Relaxed structures from a DFT study of Zn in place of Al at the 180° domain wall on (21-30) in wurtzite AlN

They can include metastable forms and reference structures, such as a clean host or a free molecule. Learned potentials proposed many of the starting structures, and made any amorphous part.

The defect with the wall at one place (Al107N108Zn, charge -1), relaxed in r2SCAN+rVV10:
216
Lattice="9.9454 0 0 0 8.2116 0 -0.0002 2.931 27.5021" pbc="T T T"
N 2.646 0.24 0.381
N 7.617 0.242 0.382
Al 4.559 0.252 0.379
Al 9.531 0.253 0.383
N 0.158 1.984 0.722
Al 2.073 1.971 0.717
N 5.13 1.984 0.72
Al 7.045 1.972 0.717
N 2.641 5.527 1.401
Al 4.561 5.53 1.404
N 7.613 5.528 1.401
Al 9.533 5.53 1.405
N 0.171 7.279 1.718
Al 2.057 7.273 1.702
N 5.143 7.279 1.716
Al 7.03 7.273 1.702
N 2.654 2.59 2.394
Al 4.544 2.588 2.385
N 7.626 2.59 2.394
Al 9.517 2.589 2.385
N 0.168 4.342 2.732
Al 2.059 4.347 2.721
N 5.14 4.342 2.732
Al 7.032 4.347 2.721
N 2.649 7.867 3.404
Al 4.545 7.869 3.406
N 7.621 7.867 3.405
Al 9.518 7.869 3.408
N 0.163 1.415 3.746
Al 2.06 1.413 3.744
N 5.135 1.415 3.746
Al 7.033 1.413 3.744
N 2.649 4.931 4.42
Al 4.546 4.93 4.423
N 7.622 4.931 4.42
Al 9.519 4.931 4.423
N 0.163 6.691 4.757
Al 2.062 6.691 4.755
N 5.135 6.691 4.757
Al 7.034 6.691 4.756
N 2.649 2 5.438
Al 4.548 1.999 5.44
N 7.622 2 5.438
Al 9.521 1.999 5.44
N 0.163 3.76 5.774
Al 2.06 3.76 5.772
N 5.136 3.76 5.774
Al 7.032 3.76 5.772
N 2.649 7.275 6.449
N 7.622 7.275 6.449
Al 4.547 7.277 6.451
Al 9.519 7.278 6.45
N 0.162 0.824 6.79
Al 2.059 0.821 6.788
N 5.135 0.823 6.791
Al 7.032 0.822 6.789
N 2.654 4.348 7.463
Al 4.546 4.343 7.474
N 7.627 4.348 7.463
Al 9.518 4.344 7.473
N 0.167 6.1 7.799
Al 2.058 6.102 7.81
N 5.14 6.1 7.801
Al 7.03 6.102 7.81
N 2.657 1.41 8.479
Al 4.543 1.417 8.494
N 7.629 1.411 8.479
Al 9.516 1.417 8.493
N 0.155 3.163 8.792
Al 2.074 3.16 8.79
N 5.127 3.163 8.793
Al 7.047 3.161 8.792
N 2.644 6.706 9.473
Al 4.559 6.719 9.478
N 7.616 6.707 9.473
Al 9.53 6.72 9.475
N 0.159 8.449 9.812
Al 2.073 8.437 9.816
N 5.131 8.449 9.815
Al 7.045 8.438 9.817
Al 0.259 3.771 10.577
N 2.174 3.759 10.563
Al 5.232 3.771 10.579
N 7.146 3.759 10.564
Al 2.746 5.489 10.913
N 4.66 5.503 10.901
Al 7.719 5.49 10.914
N 9.634 5.503 10.894
Al 0.256 9.049 11.602
N 2.177 9.046 11.585
Al 5.229 9.048 11.604
N 7.148 9.046 11.586
Al 2.758 2.58 11.902
N 4.645 2.586 11.9
Al 7.732 2.581 11.903
N 9.617 2.586 11.895
Al 0.271 6.107 12.573
N 2.162 6.109 12.572
Al 5.242 6.106 12.582
N 7.132 6.109 12.574
Al 2.754 7.864 12.921
N 4.645 7.859 12.916
Al 7.727 7.864 12.921
N 9.618 7.857 12.909
Al 0.263 3.176 13.606
N 2.161 3.173 13.587
Al 5.239 3.176 13.607
N 7.136 3.174 13.591
Al 2.747 4.932 13.942
N 4.645 4.933 13.925
Al 7.728 4.934 13.944
N 9.623 4.939 13.907
Al 0.263 8.442 14.618
N 2.16 8.446 14.606
Al 5.236 8.448 14.622
N 7.131 8.448 14.605
N 4.643 1.995 14.941
N 9.62 1.982 14.928
Al 2.743 1.997 14.955
Al 7.724 1.997 14.957
Al 0.255 5.511 15.631
N 2.16 5.518 15.62
Al 5.234 5.519 15.63
N 7.121 5.525 15.616
Al 2.74 7.275 15.976
N 4.638 7.278 15.965
Al 7.721 7.276 15.973
N 9.617 7.278 15.961
Al 0.253 2.595 16.639
N 2.159 2.583 16.636
Al 5.231 2.582 16.647
N 7.119 2.574 16.639
N 9.573 4.31 16.868
Al 2.751 4.345 16.99
N 4.656 4.339 16.964
Al 7.722 4.342 16.983
Al 0.251 7.865 17.674
N 2.157 7.865 17.66
Al 5.231 7.868 17.665
N 7.119 7.866 17.652
Al 2.734 9.626 18.002
N 4.634 9.626 17.999
Al 7.723 9.621 18
N 9.617 9.636 17.99
Zn 0.273 4.927 18.675
N 2.296 4.928 18.677
Al 5.211 4.929 18.678
N 7.114 4.927 18.678
Al 2.75 6.684 19.015
N 4.655 6.706 19.022
Al 7.721 6.69 19.017
N 9.574 6.797 19.039
Al 0.249 10.208 19.702
N 2.156 10.204 19.7
Al 5.231 10.203 19.695
N 7.121 10.195 19.694
N 4.656 3.744 20.049
Al 2.751 3.757 20.027
Al 7.724 3.752 20.031
N 9.576 3.682 20.122
Al 0.253 7.272 20.703
N 2.159 7.274 20.717
Al 5.232 7.277 20.712
N 7.119 7.275 20.726
Al 2.739 9.033 21.047
Al 7.727 9.031 21.045
N 4.638 9.035 21.06
N 9.62 9.027 21.077
Al 0.255 4.33 21.723
N 2.16 4.339 21.736
Al 5.233 4.34 21.727
N 7.122 4.345 21.741
Al 2.742 6.098 22.058
N 4.64 6.1 22.073
Al 7.723 6.099 22.06
N 9.618 6.097 22.078
Al 0.259 9.626 22.747
Al 5.234 9.622 22.741
N 2.16 9.622 22.756
N 7.132 9.623 22.752
Al 2.748 3.171 23.076
N 4.645 3.169 23.094
Al 7.728 3.173 23.074
N 9.621 3.17 23.115
Al 0.263 6.687 23.753
N 2.162 6.686 23.767
Al 5.237 6.688 23.752
N 7.134 6.687 23.768
Al 2.752 8.443 24.09
N 4.65 8.446 24.108
Al 7.727 8.445 24.089
N 9.622 8.445 24.114
Al 0.269 3.756 24.785
N 2.161 3.76 24.785
Al 5.241 3.754 24.776
N 7.131 3.76 24.783
Al 2.756 5.514 25.113
N 4.647 5.512 25.12
Al 7.73 5.514 25.114
N 9.62 5.513 25.125
Al 0.272 9.04 25.798
N 2.159 9.034 25.798
Al 5.246 9.04 25.795
N 7.132 9.035 25.797
Al 2.744 10.783 26.095
N 4.663 10.786 26.113
Al 7.717 10.784 26.095
N 9.637 10.785 26.12
Al 0.259 6.132 26.784
N 2.175 6.118 26.794
Al 5.231 6.131 26.782
N 7.146 6.118 26.794
Al 2.746 7.85 27.119
Al 7.718 7.85 27.119
N 4.66 7.862 27.133
N 9.633 7.862 27.136

The defect with the wall at one place (Al107N108Zn, charge -1), relaxed in r2SCAN+rVV10:
216
Lattice="9.9454 0 0 0 8.2116 0 -0.0002 2.931 27.5021" pbc="T T T"
N 2.639 0.241 0.37
N 7.611 0.24 0.369
Al 4.553 0.253 0.385
Al 9.526 0.253 0.383
N 0.151 1.985 0.7
Al 2.066 1.972 0.72
N 5.124 1.984 0.707
Al 7.039 1.971 0.719
N 2.636 5.528 1.392
Al 4.556 5.53 1.41
N 7.608 5.527 1.391
Al 9.529 5.531 1.408
N 0.167 7.279 1.701
Al 2.053 7.274 1.709
N 5.14 7.279 1.706
Al 7.027 7.273 1.708
N 2.653 2.59 2.38
Al 4.542 2.588 2.388
N 7.623 2.591 2.378
Al 9.514 2.589 2.379
N 0.167 4.339 2.715
Al 2.058 4.346 2.727
N 5.139 4.341 2.722
Al 7.031 4.346 2.727
N 2.649 7.867 3.397
Al 4.545 7.869 3.413
N 7.623 7.866 3.393
Al 9.522 7.87 3.412
N 0.162 1.421 3.713
N 5.14 1.415 3.731
Al 7.038 1.413 3.748
Al 2.057 1.415 3.75
N 2.654 4.93 4.412
Al 4.549 4.929 4.428
N 7.624 4.928 4.412
Al 9.522 4.924 4.424
N 0.164 6.676 4.735
N 5.142 6.688 4.747
Al 2.06 6.691 4.763
Al 7.042 6.69 4.76
N 2.663 2.007 5.423
Al 4.551 2.001 5.436
N 7.625 2 5.426
Al 9.53 1.992 5.437
N 0.167 3.76 5.766
Al 2.064 3.757 5.779
N 5.146 3.76 5.771
Al 7.045 3.756 5.782
N 2.665 7.268 6.445
N 7.626 7.277 6.442
Al 9.531 7.289 6.446
Al 4.553 7.275 6.452
N 0.211 0.792 6.676
Al 2.063 0.824 6.79
N 5.128 0.821 6.77
Al 7.033 0.827 6.796
N 2.665 4.348 7.458
Al 4.554 4.35 7.471
N 7.628 4.347 7.466
Al 9.534 4.348 7.48
N 0.167 6.119 7.796
Al 2.062 6.103 7.806
N 5.151 6.108 7.805
Al 7.05 6.107 7.808
N 2.67 1.409 8.484
Al 4.574 1.411 8.485
N 7.488 1.41 8.484
Zn 9.512 1.408 8.483
Al 2.063 3.171 8.823
N 5.129 3.188 8.828
Al 7.034 3.166 8.822
N 0.211 3.278 8.845
N 2.664 6.676 9.5
Al 4.553 6.685 9.501
N 7.629 6.686 9.506
Al 9.537 6.69 9.508
Al 2.062 8.445 9.838
Al 7.034 8.45 9.833
N 0.21 8.375 9.929
N 5.128 8.437 9.855
N 2.665 3.756 10.532
Al 4.553 3.759 10.518
N 7.626 3.756 10.524
Al 9.531 3.754 10.509
N 0.164 5.509 10.883
Al 2.057 5.513 10.851
N 5.146 5.516 10.866
Al 7.046 5.515 10.853
N 2.663 9.038 11.547
Al 4.551 9.033 11.533
N 7.625 9.032 11.542
Al 9.53 9.024 11.529
N 0.166 2.578 11.885
Al 2.062 2.58 11.866
N 5.145 2.582 11.88
Al 7.043 2.58 11.864
Al 4.551 6.104 12.547
N 2.652 6.105 12.558
N 7.625 6.103 12.562
Al 9.526 6.107 12.553
N 0.163 7.863 12.921
Al 2.057 7.866 12.88
N 5.14 7.862 12.9
Al 7.037 7.864 12.882
N 2.65 3.168 13.574
Al 4.547 3.169 13.558
N 7.623 3.168 13.574
Al 9.522 3.169 13.559
N 0.162 4.927 13.92
Al 2.058 4.927 13.895
N 5.135 4.928 13.914
Al 7.032 4.925 13.896
Al 4.544 8.448 14.582
Al 9.516 8.449 14.591
N 2.653 8.453 14.589
N 7.623 8.454 14.591
N 0.165 1.995 14.931
Al 2.055 1.995 14.92
N 5.137 1.993 14.926
Al 7.028 1.996 14.92
N 2.653 5.516 15.603
Al 4.539 5.522 15.601
N 7.625 5.516 15.604
Al 9.512 5.522 15.604
N 0.148 7.267 15.926
Al 2.068 7.266 15.901
N 5.121 7.267 15.919
Al 7.041 7.265 15.901
N 2.638 2.6 16.6
Al 4.553 2.612 16.587
N 7.61 2.599 16.601
Al 9.526 2.614 16.59
N 0.152 4.343 16.942
Al 2.066 4.332 16.924
N 5.124 4.343 16.939
Al 7.039 4.331 16.925
Al 0.254 7.877 17.691
N 2.168 7.866 17.69
Al 5.225 7.877 17.687
N 7.139 7.865 17.689
Al 2.74 9.596 18.025
N 4.655 9.609 18.028
Al 7.712 9.595 18.025
N 9.627 9.609 18.03
Al 0.252 4.943 18.713
N 2.172 4.94 18.709
Al 5.224 4.942 18.712
N 7.144 4.94 18.709
Al 2.755 6.686 19.01
N 4.642 6.692 19.024
Al 7.728 6.686 19.01
N 9.614 6.692 19.026
Al 0.268 10.213 19.694
N 2.159 10.214 19.702
Al 5.24 10.213 19.693
N 7.131 10.214 19.702
Al 2.753 3.76 20.029
N 4.644 3.755 20.04
Al 7.726 3.759 20.029
N 9.617 3.755 20.041
Al 0.267 7.282 20.716
N 2.164 7.279 20.713
Al 5.24 7.281 20.715
N 7.136 7.279 20.712
Al 2.752 9.037 21.052
N 4.65 9.04 21.054
Al 7.724 9.037 21.052
N 9.622 9.04 21.054
Al 0.266 4.343 21.731
N 2.163 4.343 21.729
Al 5.239 4.343 21.731
N 7.136 4.343 21.728
Al 2.751 6.104 22.064
N 4.65 6.103 22.065
Al 7.723 6.104 22.063
N 9.622 6.103 22.065
Al 0.264 9.624 22.748
N 2.163 9.624 22.746
Al 5.237 9.623 22.748
N 7.136 9.624 22.746
Al 2.753 3.173 23.08
N 4.649 3.172 23.082
Al 7.725 3.173 23.08
N 9.622 3.172 23.082
Al 0.266 6.69 23.758
N 2.163 6.688 23.757
Al 5.238 6.69 23.759
N 7.136 6.688 23.757
Al 2.753 8.446 24.097
N 4.65 8.448 24.099
Al 7.726 8.446 24.096
N 9.623 8.448 24.098
Al 0.266 3.756 24.781
N 2.158 3.761 24.771
Al 5.239 3.756 24.782
N 7.13 3.761 24.77
Al 2.754 5.515 25.118
N 4.645 5.513 25.108
Al 7.727 5.515 25.118
N 9.617 5.513 25.107
Al 0.268 9.042 25.801
N 2.155 9.035 25.787
Al 5.241 9.041 25.802
N 7.128 9.034 25.786
Al 2.738 10.785 26.1
N 4.657 10.787 26.102
Al 7.71 10.784 26.099
N 9.63 10.787 26.1
Al 0.254 6.132 26.783
N 2.169 6.12 26.781
Al 5.225 6.131 26.786
N 7.14 6.118 26.781
Al 7.712 7.85 27.124
Al 2.74 7.851 27.125
N 4.654 7.862 27.123
N 9.626 7.862 27.12

The defect with the wall at one place (Al107N108Zn, charge -1), relaxed in r2SCAN+rVV10:
216
Lattice="9.9454 0 0 0 8.2116 0 -0.0002 2.931 27.5021" pbc="T T T"
N 2.642 0.241 0.373
N 7.614 0.241 0.373
Al 4.556 0.253 0.38
Al 9.528 0.254 0.38
N 0.154 1.985 0.713
Al 2.069 1.971 0.717
N 5.127 1.985 0.714
Al 7.042 1.972 0.718
N 2.637 5.527 1.394
Al 4.557 5.53 1.405
N 7.609 5.527 1.394
Al 9.53 5.531 1.404
N 0.167 7.28 1.708
Al 2.054 7.273 1.703
N 5.14 7.28 1.709
Al 7.027 7.273 1.703
N 2.651 2.59 2.386
Al 4.542 2.588 2.386
N 7.623 2.59 2.387
Al 9.514 2.589 2.385
N 0.165 4.342 2.723
Al 2.057 4.347 2.722
N 5.138 4.342 2.724
Al 7.029 4.347 2.722
N 2.646 7.867 3.396
Al 4.543 7.869 3.408
N 7.619 7.867 3.397
Al 9.516 7.869 3.408
N 0.16 1.415 3.737
Al 2.058 1.413 3.745
N 5.133 1.415 3.738
Al 7.031 1.413 3.746
N 2.648 4.931 4.412
Al 4.544 4.93 4.423
N 7.62 4.931 4.413
Al 9.516 4.931 4.421
N 0.161 6.691 4.749
Al 2.06 6.691 4.756
N 5.133 6.69 4.75
Al 7.032 6.692 4.758
N 2.648 1.999 5.431
Al 4.547 1.998 5.441
N 7.62 1.999 5.432
Al 9.52 1.999 5.44
N 0.162 3.76 5.76
Al 2.058 3.76 5.771
N 5.135 3.759 5.765
Al 7.031 3.76 5.773
N 2.648 7.275 6.442
N 7.62 7.275 6.443
Al 4.546 7.277 6.453
Al 9.518 7.279 6.452
N 0.16 0.824 6.783
Al 2.056 0.821 6.79
N 5.136 0.823 6.784
Al 7.033 0.823 6.794
N 2.656 4.349 7.453
Al 4.545 4.343 7.472
N 7.626 4.348 7.456
Al 9.518 4.343 7.466
N 0.166 6.098 7.789
Al 2.056 6.1 7.809
N 5.14 6.099 7.796
Al 7.03 6.102 7.813
N 2.657 1.409 8.472
Al 4.542 1.416 8.494
N 7.629 1.412 8.479
Al 9.519 1.419 8.501
N 0.163 3.167 8.768
Al 2.075 3.161 8.789
N 5.124 3.162 8.784
Al 7.046 3.163 8.796
N 2.643 6.701 9.468
Al 4.555 6.714 9.48
N 7.616 6.706 9.47
Al 9.533 6.713 9.476
N 0.167 8.435 9.797
Al 2.072 8.434 9.815
N 5.128 8.444 9.808
Al 7.044 8.436 9.822
Al 0.253 3.764 10.573
N 2.175 3.758 10.556
Al 5.226 3.773 10.575
N 7.128 3.769 10.559
Al 2.734 5.487 10.917
N 4.649 5.504 10.905
Al 7.719 5.489 10.917
N 9.633 5.505 10.898
N 2.179 9.044 11.579
Al 5.222 9.045 11.601
N 7.129 9.037 11.591
Al 0.251 9.058 11.591
N 9.571 2.551 11.783
Al 2.763 2.581 11.902
N 4.655 2.581 11.886
Al 7.73 2.578 11.895
Al 0.259 6.109 12.59
N 2.156 6.11 12.581
Al 5.239 6.111 12.581
N 7.121 6.112 12.573
Al 2.741 7.867 12.919
N 4.633 7.862 12.923
Al 7.73 7.864 12.917
N 9.618 7.875 12.912
Zn 0.279 3.17 13.599
N 2.301 3.17 13.593
Al 5.217 3.174 13.602
N 7.119 3.17 13.596
Al 2.754 4.925 13.935
N 4.66 4.949 13.941
Al 7.726 4.93 13.938
N 9.579 5.039 13.957
Al 0.252 8.449 14.624
N 2.158 8.444 14.619
Al 5.236 8.443 14.618
N 7.123 8.434 14.615
Al 2.752 1.998 14.944
Al 7.723 1.993 14.95
N 9.576 1.922 15.04
N 4.658 1.985 14.967
Al 0.256 5.513 15.622
N 2.161 5.515 15.636
Al 5.234 5.518 15.632
N 7.122 5.516 15.645
Al 2.741 7.274 15.966
N 4.64 7.275 15.98
Al 7.729 7.272 15.965
N 9.622 7.267 15.995
Al 0.255 2.571 16.641
Al 5.235 2.581 16.647
N 2.161 2.579 16.655
N 7.123 2.585 16.661
Al 2.743 4.339 16.977
N 4.641 4.341 16.993
Al 7.723 4.34 16.979
N 9.62 4.337 16.997
Al 0.26 7.866 17.664
N 2.16 7.862 17.674
Al 5.236 7.863 17.659
N 7.133 7.864 17.67
Al 2.746 9.623 17.998
N 4.644 9.62 18.014
Al 7.727 9.624 17.997
N 9.622 9.621 18.033
Al 0.262 4.928 18.673
N 2.161 4.929 18.686
Al 5.236 4.928 18.672
N 7.134 4.93 18.687
Al 2.75 6.688 19.013
N 4.648 6.688 19.025
Al 7.724 6.689 19.012
N 9.621 6.687 19.031
Al 0.266 10.21 19.701
N 2.164 10.209 19.707
Al 5.238 10.208 19.692
N 7.134 10.209 19.705
Al 2.752 3.757 20.028
N 4.649 3.757 20.04
Al 7.725 3.756 20.028
N 9.622 3.758 20.045
Al 0.266 7.276 20.71
N 2.164 7.276 20.718
Al 5.239 7.276 20.707
N 7.137 7.276 20.718
Al 2.753 9.035 21.048
Al 7.726 9.036 21.047
N 4.651 9.035 21.058
N 9.623 9.035 21.064
Al 0.267 4.344 21.725
N 2.165 4.344 21.732
Al 5.239 4.343 21.723
N 7.137 4.344 21.732
Al 2.754 6.103 22.062
N 4.651 6.102 22.07
Al 7.726 6.103 22.062
N 9.624 6.103 22.073
Al 0.267 9.622 22.747
Al 5.239 9.622 22.743
N 2.166 9.623 22.751
N 7.138 9.623 22.75
Al 2.755 3.171 23.076
N 4.652 3.171 23.085
Al 7.728 3.171 23.076
N 9.625 3.172 23.087
Al 0.268 6.69 23.757
N 2.166 6.687 23.763
Al 5.241 6.689 23.755
N 7.138 6.687 23.763
Al 2.756 8.445 24.093
N 4.653 8.447 24.104
Al 7.729 8.445 24.093
N 9.625 8.447 24.106
Al 0.27 3.756 24.778
N 2.161 3.76 24.775
Al 5.242 3.756 24.777
N 7.134 3.76 24.775
Al 2.758 5.514 25.115
N 4.648 5.512 25.114
Al 7.73 5.514 25.115
N 9.621 5.512 25.115
Al 0.272 9.041 25.799
N 2.159 9.035 25.792
Al 5.245 9.041 25.797
N 7.131 9.035 25.791
Al 2.742 10.784 26.095
N 4.662 10.787 26.105
Al 7.714 10.784 26.095
N 9.634 10.787 26.106
Al 0.257 6.131 26.784
N 2.172 6.118 26.787
Al 5.229 6.131 26.783
N 7.144 6.117 26.787
Al 2.743 7.85 27.12
Al 7.715 7.849 27.12
N 4.657 7.862 27.126
N 9.63 7.862 27.127

The defect with the wall at one place (Al107N108Zn, charge -1), relaxed in r2SCAN+rVV10:
216
Lattice="9.9454 0 0 0 8.2116 0 -0.0002 2.931 27.5021" pbc="T T T"
N 2.64 0.241 0.373
N 7.613 0.241 0.373
Al 4.555 0.253 0.38
Al 9.527 0.254 0.381
N 0.153 1.985 0.713
Al 2.068 1.971 0.717
N 5.125 1.985 0.713
Al 7.041 1.972 0.717
N 2.636 5.527 1.394
Al 4.556 5.531 1.405
N 7.608 5.528 1.394
Al 9.528 5.531 1.405
N 0.166 7.28 1.709
Al 2.052 7.273 1.703
N 5.138 7.28 1.709
Al 7.025 7.274 1.703
N 2.649 2.591 2.385
Al 4.54 2.589 2.385
N 7.622 2.591 2.386
Al 9.512 2.589 2.385
N 0.163 4.343 2.724
Al 2.055 4.348 2.723
N 5.136 4.343 2.725
Al 7.027 4.348 2.722
N 2.644 7.867 3.397
Al 4.541 7.869 3.408
N 7.617 7.867 3.397
Al 9.513 7.869 3.408
N 0.158 1.415 3.736
Al 2.056 1.413 3.744
N 5.131 1.415 3.736
Al 7.029 1.413 3.744
N 2.645 4.932 4.413
Al 4.541 4.932 4.424
N 7.617 4.932 4.413
Al 9.514 4.933 4.422
N 0.158 6.692 4.75
Al 2.057 6.692 4.758
N 5.131 6.692 4.751
Al 7.03 6.693 4.758
N 2.645 2 5.428
Al 4.543 1.999 5.437
N 7.617 2 5.428
Al 9.515 1.999 5.437
N 0.159 3.758 5.76
Al 2.056 3.759 5.774
N 5.131 3.758 5.765
Al 7.029 3.76 5.774
N 2.645 7.278 6.445
N 7.617 7.279 6.445
Al 4.544 7.278 6.456
Al 9.517 7.279 6.456
N 0.158 0.828 6.78
Al 2.054 0.827 6.789
N 5.133 0.827 6.781
Al 7.03 0.828 6.792
N 2.646 4.343 7.456
Al 4.542 4.345 7.467
N 7.617 4.345 7.455
Al 9.515 4.345 7.461
N 0.158 6.101 7.793
Al 2.054 6.099 7.805
N 5.132 6.103 7.798
Al 7.029 6.102 7.806
N 2.651 1.415 8.47
Al 4.542 1.412 8.489
N 7.625 1.417 8.475
Al 9.518 1.412 8.495
N 0.165 3.173 8.793
Al 2.053 3.169 8.827
N 5.136 3.167 8.805
Al 7.026 3.173 8.827
N 2.654 6.684 9.488
Al 4.538 6.696 9.509
N 7.626 6.693 9.488
Al 9.516 6.692 9.508
N 0.163 8.429 9.791
Al 2.074 8.434 9.805
N 5.123 8.441 9.802
Al 7.045 8.442 9.812
N 2.649 3.771 10.482
Al 4.563 3.785 10.492
N 7.594 3.787 10.48
Al 9.519 3.783 10.483
N 0.156 5.516 10.824
Al 2.067 5.497 10.835
N 5.122 5.521 10.828
Al 7.037 5.511 10.833
N 2.181 9.034 11.572
Al 5.227 9.049 11.593
N 7.131 9.031 11.583
Al 0.26 9.057 11.585
N 9.601 2.535 11.817
Al 2.749 2.557 11.932
N 4.674 2.57 11.905
Al 7.73 2.554 11.927
Al 0.249 6.115 12.623
N 2.177 6.11 12.602
Al 5.225 6.121 12.618
N 7.134 6.117 12.6
Al 2.748 7.859 12.914
N 4.635 7.868 12.921
Al 7.736 7.857 12.913
N 9.62 7.875 12.91
Zn 0.285 3.17 13.602
N 2.298 3.17 13.601
Al 5.225 3.172 13.595
N 7.122 3.171 13.6
Al 2.759 4.923 13.931
N 4.658 4.942 13.944
Al 7.73 4.932 13.932
N 9.578 5.031 13.962
N 2.162 8.445 14.616
Al 5.24 8.447 14.618
N 7.128 8.437 14.612
Al 0.257 8.451 14.624
Al 2.756 1.996 14.949
N 9.579 1.921 15.046
N 4.663 1.988 14.968
Al 7.728 1.992 14.955
Al 0.261 5.51 15.625
N 2.164 5.512 15.636
Al 5.238 5.516 15.635
N 7.124 5.514 15.645
Al 2.743 7.273 15.963
N 4.643 7.274 15.977
Al 7.731 7.271 15.962
N 9.625 7.266 15.993
Al 0.259 2.57 16.644
Al 5.237 2.581 16.648
N 2.164 2.579 16.657
N 7.125 2.585 16.663
Al 2.745 4.338 16.977
N 4.643 4.341 16.994
Al 7.726 4.34 16.979
N 9.622 4.336 16.999
Al 0.262 7.865 17.663
N 2.162 7.861 17.672
Al 5.238 7.863 17.658
N 7.135 7.863 17.668
Al 2.749 9.621 17.999
N 4.646 9.619 18.014
Al 7.729 9.623 17.997
N 9.623 9.619 18.035
Al 0.264 4.927 18.674
N 2.163 4.929 18.687
Al 5.238 4.928 18.673
N 7.136 4.93 18.688
Al 2.751 6.688 19.012
N 4.65 6.688 19.024
Al 7.726 6.689 19.011
N 9.623 6.687 19.03
Al 0.267 10.209 19.702
N 2.166 10.208 19.707
Al 5.239 10.207 19.692
N 7.135 10.208 19.705
Al 2.753 3.757 20.029
N 4.65 3.756 20.04
Al 7.726 3.756 20.029
N 9.623 3.757 20.045
Al 0.266 7.276 20.709
N 2.165 7.276 20.718
Al 5.24 7.275 20.706
N 7.137 7.276 20.717
Al 2.754 9.035 21.048
Al 7.727 9.036 21.047
N 4.652 9.034 21.058
N 9.624 9.034 21.065
Al 0.267 4.344 21.726
N 2.165 4.344 21.732
Al 5.24 4.342 21.723
N 7.137 4.344 21.732
Al 2.754 6.102 22.062
N 4.652 6.102 22.07
Al 7.727 6.103 22.062
N 9.624 6.102 22.073
Al 0.267 9.622 22.747
Al 5.239 9.622 22.743
N 2.166 9.622 22.751
N 7.138 9.622 22.75
Al 2.755 3.171 23.076
N 4.652 3.171 23.085
Al 7.728 3.171 23.076
N 9.625 3.171 23.087
Al 0.268 6.69 23.757
N 2.166 6.687 23.762
Al 5.24 6.689 23.755
N 7.138 6.687 23.762
Al 2.756 8.445 24.093
N 4.652 8.447 24.104
Al 7.729 8.445 24.093
N 9.625 8.447 24.106
Al 0.269 3.756 24.778
N 2.161 3.76 24.775
Al 5.242 3.755 24.777
N 7.133 3.76 24.774
Al 2.757 5.514 25.115
N 4.647 5.512 25.113
Al 7.729 5.514 25.115
N 9.62 5.512 25.115
Al 0.271 9.041 25.799
N 2.158 9.034 25.792
Al 5.244 9.041 25.798
N 7.13 9.035 25.791
Al 2.741 10.784 26.095
N 4.661 10.787 26.106
Al 7.713 10.784 26.095
N 9.634 10.787 26.106
Al 0.256 6.132 26.783
N 2.171 6.118 26.787
Al 5.228 6.131 26.783
N 7.143 6.118 26.786
Al 2.742 7.849 27.12
Al 7.714 7.85 27.12
N 4.656 7.862 27.127
N 9.629 7.862 27.127
